Relaxed structures: P-3m1 Zr5Te6(11-20) on Pm-3m Ca3BiN(110)

1 cell of Zr5Te6(11-20) on 4 of Ca3BiN(110), with [0001] along [1-10]; the film is strained by −3.2% and −4.3% in the plane and +4.3% along its normal. The learned potential PET-MAD placed the film on the substrate, for up to three pairs of terminations. DFT then relaxed up to 6 Å on each side of the interface, with the rest of the substrate held and the rest of the film rigid, and the same atoms of each slab alone.

The interface (28 Bi, 84 Ca, 28 N, 36 Te and 30 Zr atoms), relaxed in r2SCAN+rVV10:
206
Lattice="0 6.897 0 -19.5077 0 0 0 0 50.4" pbc="T T F"
Ca -17.073 5.337 7.078
Ca -12.195 5.337 7.078
Ca -7.319 5.337 7.078
Ca -2.442 5.337 7.078
Ca -14.63 3.282 8.397
Ca -9.753 3.282 8.397
Ca -4.876 3.282 8.397
Ca 0.001 3.282 8.397
N -17.073 3.603 8.437
N -12.196 3.603 8.437
N -7.319 3.603 8.437
N -2.442 3.603 8.437
Bi -14.633 6.813 8.431
Bi -9.756 6.813 8.431
Bi -4.879 6.813 8.431
Bi -0.002 6.813 8.431
Ca -17.068 1.623 9.961
Ca -12.191 1.623 9.961
Ca -7.314 1.623 9.961
Ca -2.437 1.623 9.961
Ca -17.068 5.089 10.269
Ca -12.191 5.089 10.269
Ca -7.314 5.089 10.269
Ca -2.437 5.089 10.269
N -17.071 0.005 11.869
Ca -14.63 0.014 11.852
N -12.194 0.005 11.869
Ca -9.753 0.014 11.852
N -7.317 0.005 11.869
Ca -4.876 0.014 11.852
N -2.44 0.005 11.869
Ca 0.001 0.014 11.852
Bi -14.633 3.398 11.867
Bi -9.756 3.398 11.867
Bi -4.88 3.398 11.867
Bi -0.003 3.398 11.867
Ca -17.069 1.724 13.559
Ca -12.192 1.724 13.559
Ca -7.315 1.724 13.559
Ca -2.438 1.724 13.559
Ca -17.069 5.173 13.559
Ca -12.192 5.173 13.559
Ca -7.315 5.173 13.559
Ca -2.438 5.173 13.559
Bi -14.631 0 15.283
Bi -9.754 0 15.283
Bi -4.877 0 15.283
Bi 0 0 15.283
N -17.069 3.449 15.283
Ca -14.631 3.449 15.283
N -12.192 3.449 15.283
Ca -9.754 3.449 15.283
N -7.315 3.449 15.283
Ca -4.877 3.449 15.283
N -2.438 3.449 15.283
Ca 0 3.449 15.283
Ca -17.069 1.724 17.008
Ca -12.192 1.724 17.008
Ca -7.315 1.724 17.008
Ca -2.438 1.724 17.008
Ca -17.069 5.173 17.008
Ca -12.192 5.173 17.008
Ca -7.315 5.173 17.008
Ca -2.438 5.173 17.008
N -17.069 0 18.732
Ca -14.631 0 18.732
N -12.192 0 18.732
Ca -9.754 0 18.732
N -7.315 0 18.732
Ca -4.877 0 18.732
N -2.438 0 18.732
Ca 0 0 18.732
Bi -14.631 3.449 18.732
Bi -9.754 3.449 18.732
Bi -4.877 3.449 18.732
Bi 0 3.449 18.732
Ca -17.069 1.724 20.456
Ca -12.192 1.724 20.456
Ca -7.315 1.724 20.456
Ca -2.438 1.724 20.456
Ca -17.069 5.173 20.456
Ca -12.192 5.173 20.456
Ca -7.315 5.173 20.456
Ca -2.438 5.173 20.456
Bi -14.631 0 22.181
Bi -9.754 0 22.181
Bi -4.877 0 22.181
Bi 0 0 22.181
N -17.069 3.449 22.181
Ca -14.631 3.449 22.181
N -12.192 3.449 22.181
Ca -9.754 3.449 22.181
N -7.315 3.449 22.181
Ca -4.877 3.449 22.181
N -2.438 3.449 22.181
Ca 0 3.449 22.181
Ca -17.069 1.724 23.905
Ca -12.192 1.724 23.905
Ca -7.315 1.724 23.905
Ca -2.438 1.724 23.905
Ca -17.069 5.173 23.905
Ca -12.192 5.173 23.905
Ca -7.315 5.173 23.905
Ca -2.438 5.173 23.905
Ca -9.732 6.87 25.55
N -17.105 0.026 25.582
Ca -14.706 0.038 25.565
Ca -4.807 0.024 25.632
N -2.429 0.006 25.635
Ca -0.025 0.017 25.612
Bi -0.023 3.431 25.608
N -12.144 6.887 25.595
N -7.327 6.874 25.635
Bi -9.739 3.42 25.725
Bi -4.939 3.422 25.686
Bi -14.557 3.459 25.675
Ca -12.178 5.281 27.243
Ca -7.33 1.538 27.331
Ca -12.105 1.564 27.252
Ca -2.431 5.091 27.33
Ca -17.172 5.163 27.281
Ca -7.311 5.22 27.257
Ca -17.204 1.737 27.486
Ca -2.34 1.715 27.577
Bi -14.523 0.085 28.678
Bi -9.783 6.766 28.934
Bi -4.996 6.827 28.92
N -17.114 3.655 28.982
N -2.403 3.647 29.16
Ca -14.969 3.18 29.341
Bi -19.458 6.893 29.309
Ca -19.418 3.397 29.608
Ca -4.444 2.996 29.871
Ca -9.538 2.99 30.278
Ca -16.626 5.486 30.491
Ca -2.579 5.553 30.505
N -7.436 3.554 30.848
Ca -7.257 5.882 30.961
N -14.466 4.379 31.274
Ca -13.326 6.384 31.443
Te -15.849 1.186 32.493
Te -2.591 1.415 32.472
Te -9.174 0.877 32.632
Zr -7.075 2.916 32.636
Te -11.159 4.55 32.554
Te -4.699 4.644 32.617
Zr -13.821 3.301 32.679
Te -18.042 4.241 32.737
Zr -0.378 6.436 33.055
Zr -9.989 2.84 34.522
Zr -17.103 6.331 34.475
Zr -3.324 6.44 34.467
Te -5.965 0.898 34.603
Te -12.483 1.188 34.603
Te -7.876 4.743 34.636
Te -19.002 1.542 34.721
Te -1.461 4.336 34.66
Te -14.492 5 34.784
Zr -16.454 2.876 34.879
Zr -3.939 2.881 34.865
Zr -10.217 6.356 35.067
Zr -0.469 6.357 36.355
Zr -6.724 2.889 36.612
Zr -13.755 2.906 36.679
Te -15.731 0.868 36.797
Te -2.727 1.111 36.792
Te -11.182 4.332 36.827
Te -17.727 4.698 36.78
Te -4.694 4.907 36.758
Te -9.237 1.445 36.875
Zr -13.084 6.411 36.945
Zr -7.252 6.355 36.956
Zr -0.479 2.92 37.14
Zr -16.749 2.843 38.719
Zr -3.659 2.996 38.729
Zr -10.212 6.364 38.684
Te -18.868 0.897 38.828
Te -1.556 4.949 38.821
Te -5.92 1.18 38.865
Te -12.391 1.395 38.892
Te -8.034 4.438 38.896
Te -14.514 4.679 38.863
Te -2.698 1.033 40.542
Te -15.671 0.96 40.581
Te -9.238 1.413 40.585
Te -11.196 4.428 40.607
Te -17.747 4.764 40.58
Te -4.772 4.855 40.606
Zr -0.487 2.913 40.675
Zr -13.248 6.347 40.98
Zr -7.185 6.394 40.971
Zr -13.599 2.897 41.14
Zr -6.869 2.94 41.179
Zr -0.465 6.369 41.295
Zr -16.639 2.926 42.34
Zr -3.733 2.893 42.32
Zr -10.21 6.376 42.367
Zr -16.802 6.378 42.63
Zr -3.603 6.351 42.629
Zr -10.182 2.922 42.684
Te -5.85 1.134 43.292
Te -12.399 1.173 43.311
Te -18.894 1.36 43.266
Te -1.51 4.47 43.276
Te -14.542 4.709 43.301
Te -8.008 4.699 43.334

The strained slab of P-3m1 Zr5Te6(11-20) alone (36 Te and 30 Zr atoms), relaxed in r2SCAN+rVV10:
66
Lattice="0 6.897 0 -19.5077 0 0 0 0 24" pbc="T T F"
Te -15.655 1.308 6.57
Te -2.607 1.274 6.572
Te -17.82 4.592 6.575
Te -4.779 4.572 6.566
Te -9.091 1.075 6.701
Te -11.333 4.789 6.698
Zr -6.867 2.801 7.259
Zr -13.559 3.069 7.259
Zr -0.459 6.382 7.283
Zr -10.213 2.933 8.54
Zr -3.407 6.327 8.538
Zr -17.021 6.438 8.536
Te -5.97 0.753 8.834
Te -12.488 1.095 8.77
Te -18.972 1.607 8.752
Zr -4.007 2.864 8.778
Zr -16.423 3.005 8.797
Te -1.455 4.261 8.757
Te -7.941 4.776 8.771
Te -14.459 5.116 8.833
Zr -10.217 6.379 9.062
Zr -0.46 6.383 10.415
Zr -6.766 2.878 10.593
Zr -13.664 2.992 10.597
Te -15.712 1.004 10.841
Te -2.72 1.16 10.82
Te -17.699 4.723 10.829
Te -4.708 4.856 10.841
Te -9.265 1.455 10.933
Te -11.16 4.404 10.938
Zr -7.282 6.349 11.117
Zr -13.138 6.413 11.109
Zr -0.447 2.935 11.266
Zr -16.748 2.857 12.833
Zr -3.659 3.009 12.843
Zr -10.211 6.377 12.797
Te -18.868 0.91 12.941
Te -1.556 4.962 12.935
Te -5.92 1.193 12.978
Te -12.39 1.408 13.006
Te -8.034 4.451 13.009
Te -14.514 4.693 12.976
Te -15.67 0.973 14.695
Te -2.697 1.046 14.655
Te -9.238 1.426 14.698
Te -11.196 4.441 14.721
Te -17.746 4.777 14.694
Te -4.771 4.869 14.72
Zr -0.487 2.926 14.789
Zr -13.247 6.36 15.093
Zr -7.185 6.407 15.084
Zr -13.599 2.91 15.253
Zr -6.869 2.953 15.293
Zr -0.464 6.382 15.409
Zr -3.733 2.906 16.434
Zr -16.638 2.939 16.453
Zr -10.209 6.389 16.48
Zr -16.801 6.391 16.743
Zr -3.602 6.364 16.742
Zr -10.182 2.936 16.798
Te -5.85 1.147 17.405
Te -12.398 1.186 17.424
Te -18.894 1.373 17.379
Te -1.51 4.483 17.389
Te -14.541 4.722 17.415
Te -8.008 4.713 17.448

The interface (28 Bi, 84 Ca, 28 N, 36 Te and 30 Zr atoms), relaxed in r2SCAN+rVV10:
206
Lattice="0 6.897 0 -19.5077 0 0 0 0 50.4" pbc="T T F"
Ca -17.073 5.337 7.085
Ca -12.195 5.337 7.085
Ca -7.319 5.337 7.085
Ca -2.442 5.337 7.085
Ca -14.63 3.282 8.404
Ca -9.753 3.282 8.404
Ca -4.876 3.282 8.404
Ca 0.001 3.282 8.404
N -17.073 3.603 8.444
N -12.196 3.603 8.444
N -7.319 3.603 8.444
N -2.442 3.603 8.444
Bi -14.633 6.813 8.438
Bi -9.756 6.813 8.438
Bi -4.879 6.813 8.438
Bi -0.002 6.813 8.438
Ca -17.068 1.623 9.967
Ca -12.191 1.623 9.967
Ca -7.314 1.623 9.967
Ca -2.437 1.623 9.967
Ca -17.068 5.089 10.276
Ca -12.191 5.089 10.276
Ca -7.314 5.089 10.276
Ca -2.437 5.089 10.276
N -17.071 0.005 11.876
Ca -14.63 0.014 11.858
N -12.194 0.005 11.876
Ca -9.753 0.014 11.858
N -7.317 0.005 11.876
Ca -4.876 0.014 11.858
N -2.44 0.005 11.876
Ca 0.001 0.014 11.858
Bi -14.633 3.398 11.874
Bi -9.756 3.398 11.874
Bi -4.88 3.398 11.874
Bi -0.003 3.398 11.874
Ca -17.069 1.724 13.566
Ca -12.192 1.724 13.566
Ca -7.315 1.724 13.566
Ca -2.438 1.724 13.566
Ca -17.069 5.173 13.566
Ca -12.192 5.173 13.566
Ca -7.315 5.173 13.566
Ca -2.438 5.173 13.566
Bi -14.631 0 15.29
Bi -9.754 0 15.29
Bi -4.877 0 15.29
Bi 0 0 15.29
N -17.069 3.449 15.29
Ca -14.631 3.449 15.29
N -12.192 3.449 15.29
Ca -9.754 3.449 15.29
N -7.315 3.449 15.29
Ca -4.877 3.449 15.29
N -2.438 3.449 15.29
Ca 0 3.449 15.29
Ca -17.069 1.724 17.015
Ca -12.192 1.724 17.015
Ca -7.315 1.724 17.015
Ca -2.438 1.724 17.015
Ca -17.069 5.173 17.015
Ca -12.192 5.173 17.015
Ca -7.315 5.173 17.015
Ca -2.438 5.173 17.015
N -17.069 0 18.739
Ca -14.631 0 18.739
N -12.192 0 18.739
Ca -9.754 0 18.739
N -7.315 0 18.739
Ca -4.877 0 18.739
N -2.438 0 18.739
Ca 0 0 18.739
Bi -14.631 3.449 18.739
Bi -9.754 3.449 18.739
Bi -4.877 3.449 18.739
Bi 0 3.449 18.739
Ca -17.069 1.724 20.463
Ca -12.192 1.724 20.463
Ca -7.315 1.724 20.463
Ca -2.438 1.724 20.463
Ca -17.069 5.173 20.463
Ca -12.192 5.173 20.463
Ca -7.315 5.173 20.463
Ca -2.438 5.173 20.463
Bi -14.631 0 22.187
Bi -9.754 0 22.187
Bi -4.877 0 22.187
Bi 0 0 22.187
N -17.069 3.449 22.187
Ca -14.631 3.449 22.187
N -12.192 3.449 22.187
Ca -9.754 3.449 22.187
N -7.315 3.449 22.187
Ca -4.877 3.449 22.187
N -2.438 3.449 22.187
Ca 0 3.449 22.187
Ca -17.069 1.724 23.912
Ca -12.192 1.724 23.912
Ca -7.315 1.724 23.912
Ca -2.438 1.724 23.912
Ca -17.069 5.173 23.912
Ca -12.192 5.173 23.912
Ca -7.315 5.173 23.912
Ca -2.438 5.173 23.912
Ca -14.582 0.034 25.506
Ca 0 0.008 25.519
N -12.175 0.009 25.595
Bi -14.697 3.411 25.608
N -17.09 6.891 25.564
Ca -9.761 0.013 25.68
Ca -4.923 0.03 25.727
Bi -9.757 3.423 25.676
Bi -0.006 3.417 25.67
N -7.312 6.893 25.698
N -2.434 6.881 25.695
Bi -4.792 3.418 25.765
Ca -17.058 5.203 27.101
Ca -12.302 5.075 27.236
Ca -17.076 1.589 27.291
Ca -7.312 5.066 27.326
Ca -2.366 5.196 27.277
Ca -2.351 1.552 27.427
Ca -12.222 1.71 27.491
Ca -7.386 1.684 27.699
Bi -14.751 6.825 28.637
Bi -19.349 6.827 28.735
N -12.313 3.638 29.052
N -7.319 3.607 29.094
Bi -4.671 6.827 29.306
Bi -9.906 0.049 29.424
Ca -9.943 3.433 29.468
Ca -5.065 3.29 29.616
Ca -14.425 2.912 29.75
Ca -12.608 5.571 30.335
Ca -19.411 2.765 30.468
N -2.329 3.539 30.542
Ca -16.925 5.665 30.454
N -16.86 3.264 30.556
Ca -7.394 5.331 30.602
Ca -1.876 5.792 30.705
Zr -2.94 3.185 32.35
Zr -16.528 3.046 32.465
Te -14.132 1.258 32.646
Te -7.378 1.014 32.679
Zr -9.855 6.343 32.723
Te -1.205 0.981 32.817
Te -5.638 4.242 32.82
Te -18.72 5.022 32.788
Zr -4.155 6.693 32.798
Te -11.988 4.42 32.944
Zr -9.514 2.952 33.36
Zr -16.239 6.355 33.562
Zr -0.246 3.041 34.556
Te -2.425 4.904 34.674
Zr -13.343 6.366 34.805
Te -10.771 0.941 34.949
Zr -6.231 6.331 34.917
Te -17.434 1.512 34.98
Te -4.304 1.558 35.05
Te -15.306 4.256 35.116
Te -8.804 4.979 35.111
Zr -12.75 2.888 35.223
Zr -6.91 2.877 35.174
Zr -0.041 6.444 35.279
Zr -16.453 6.356 36.779
Zr -9.81 2.922 36.93
Zr -3.303 6.458 36.931
Te -7.724 0.86 37.026
Te -14.171 1.207 37.008
Te -1.224 1.59 36.978
Te -18.527 4.325 36.959
Te -5.434 4.557 37.049
Te -11.934 4.973 36.986
Zr -0.085 6.391 38.573
Zr -6.912 2.899 38.796
Zr -12.773 2.988 38.809
Te -10.773 1.025 38.965
Te -17.311 1.246 39.017
Te -4.354 1.369 39
Te -15.339 4.505 39
Te -2.374 4.642 39.02
Te -8.916 4.854 38.965
Zr -6.423 6.296 39.303
Zr -13.281 6.483 39.287
Zr -0.091 2.939 39.432
Zr -9.855 2.94 40.918
Te -1.1 0.824 41.091
Te -7.57 1.34 41.124
Te -14.068 1.684 41.105
Te -5.623 4.198 41.108
Te -12.123 4.557 41.123
Te -18.593 5.058 41.092
Zr -3.659 6.305 41.127
Zr -16.037 6.469 41.118
Zr -3.067 2.872 41.262
Zr -16.627 3.011 41.265
Zr -9.841 6.387 41.331
Zr -0.089 2.939 42.589
Zr -6.546 6.254 42.666
Zr -13.143 6.533 42.669
Te -4.413 1.135 43.317
Te -17.409 1.216 43.313
Te -10.913 1.332 43.268
Te -8.774 4.543 43.261
Te -15.279 4.748 43.312
Te -2.276 4.66 43.313

The strained slab of P-3m1 Zr5Te6(11-20) alone (36 Te and 30 Zr atoms), relaxed in r2SCAN+rVV10:
66
Lattice="0 6.897 0 -19.5077 0 0 0 0 24" pbc="T T F"
Te -18.55 4.877 6.548
Te -1.204 1.022 6.563
Te -14.222 1.32 6.605
Te -7.677 1.257 6.638
Te -5.534 4.578 6.607
Te -12.086 4.656 6.637
Zr -3.312 2.887 7.229
Zr -16.457 2.997 7.228
Zr -9.884 6.408 7.197
Zr -9.886 2.949 7.53
Zr -16.331 6.411 7.512
Zr -3.427 6.385 7.521
Zr -0.118 2.955 8.465
Zr -6.402 6.387 8.745
Zr -13.373 6.414 8.761
Zr -6.948 2.917 9.045
Zr -12.815 2.983 9.033
Zr -0.14 6.4 9.214
Te -10.889 0.954 9.293
Te -17.438 1.396 9.264
Te -4.42 1.49 9.315
Te -15.348 4.405 9.309
Te -2.325 4.486 9.261
Te -8.877 4.946 9.283
Te -7.721 0.944 11.039
Te -14.172 1.255 11.04
Te -1.197 1.539 11.017
Te -18.562 4.367 11.012
Te -5.592 4.661 11.036
Te -12.043 4.951 11.037
Zr -16.453 6.353 11.027
Zr -3.29 6.441 11.015
Zr -9.879 2.951 11.069
Zr -0.12 6.4 12.681
Zr -6.948 2.908 12.903
Zr -12.808 2.997 12.916
Te -10.809 1.034 13.072
Te -17.347 1.255 13.124
Te -4.389 1.378 13.107
Te -15.375 4.515 13.107
Te -2.409 4.651 13.128
Te -8.952 4.863 13.072
Zr -6.459 6.305 13.411
Zr -13.317 6.493 13.394
Zr -0.126 2.948 13.54
Zr -9.89 2.949 15.025
Te -1.136 0.833 15.198
Te -7.606 1.349 15.231
Te -14.103 1.693 15.213
Te -5.659 4.207 15.215
Te -12.159 4.566 15.231
Te -18.628 5.067 15.2
Zr -3.694 6.314 15.234
Zr -16.073 6.478 15.225
Zr -3.103 2.881 15.369
Zr -16.663 3.02 15.372
Zr -9.876 6.396 15.438
Zr -0.125 2.948 16.697
Zr -6.581 6.263 16.773
Zr -13.178 6.543 16.776
Te -4.449 1.145 17.425
Te -17.445 1.225 17.421
Te -10.948 1.341 17.375
Te -8.809 4.552 17.369
Te -2.312 4.67 17.42
Te -15.314 4.758 17.42
